Relaxed crystal structures

Ba2Ti11O24 (P1), relaxed in r2SCAN:
{"group": "P1", "cell": {"a": 7.144, "b": 7.418, "c": 8.898, "alpha": 77.91, "beta": 77.63, "gamma": 84.85}, "sites": [["Ba", "1a", -0.0036, -0.0166, 0.0109], ["Ba", "1a", 0.0157, 0.0104, 0.4391], ["Ti", "1a", 0.2054, 0.5427, 0.7561], ["Ti", "1a", 0.2117, 0.541, 0.4204], ["Ti", "1a", 0.2197, 0.5194, 0.0925], ["Ti", "1a", 0.5, 0.1664, 0.9462], ["Ti", "1a", 0.4989, 0.1859, 0.6048], ["Ti", "1a", 0.5209, 0.1694, 0.2651], ["Ti", "1a", 0.5349, 0.8195, 0.4817], ["Ti", "1a", 0.5348, 0.8181, 0.8375], ["Ti", "1a", 0.8258, 0.4906, 0.3245], ["Ti", "1a", 0.8278, 0.4848, 0.004], ["Ti", "1a", 0.8415, 0.4577, 0.6691], ["O", "1a", 0.0464, 0.641, 0.931], ["O", "1a", 0.0474, 0.6461, 0.603], ["O", "1a", 0.0544, 0.6497, 0.2641], ["O", "1a", 0.3218, 0.3952, 0.5963], ["O", "1a", 0.3264, 0.395, 0.9247], ["O", "1a", 0.3398, 0.4068, 0.2626], ["O", "1a", 0.3632, 0.0905, 0.1489], ["O", "1a", 0.3655, 0.0658, 0.8159], ["O", "1a", 0.3735, 0.0702, 0.4731], ["O", "1a", 0.3507, 0.7287, 0.0121], ["O", "1a", 0.3564, 0.7392, 0.3896], ["O", "1a", 0.3777, 0.7274, 0.6969], ["O", "1a", 0.6486, 0.2859, 0.7236], ["O", "1a", 0.6595, 0.2865, 0.4011], ["O", "1a", 0.6694, 0.2695, 0.0569], ["O", "1a", 0.6514, 0.9482, 0.6178], ["O", "1a", 0.6678, 0.9567, 0.9271], ["O", "1a", 0.6882, 0.9641, 0.2993], ["O", "1a", 0.7062, 0.6075, 0.8319], ["O", "1a", 0.7131, 0.618, 0.4952], ["O", "1a", 0.7141, 0.6061, 0.1613], ["O", "1a", 0.9808, 0.3551, 0.8253], ["O", "1a", 0.9846, 0.3567, 0.1634], ["O", "1a", 0.9841, 0.3625, 0.4936]]}

Ca2ZrTiO6 (P21/m), relaxed in r2SCAN:
{"group": "P2_1/m", "cell": {"a": 5.62, "b": 7.843, "c": 5.465, "beta": 89.98}, "sites": [["Ca", "2e", 0.0443, 0.25, 0.9865], ["Ca", "2e", 0.5568, 0.25, 0.5114], ["Ti", "2c", 0, 0, 0.5], ["Zr", "2b", 0.5, 0, 0], ["O", "2e", 0.4639, 0.25, 0.1017], ["O", "2e", 0.9727, 0.25, 0.4098], ["O", "4f", 0.287, 0.0483, 0.6941], ["O", "4f", 0.8029, 0.0509, 0.7878]]}
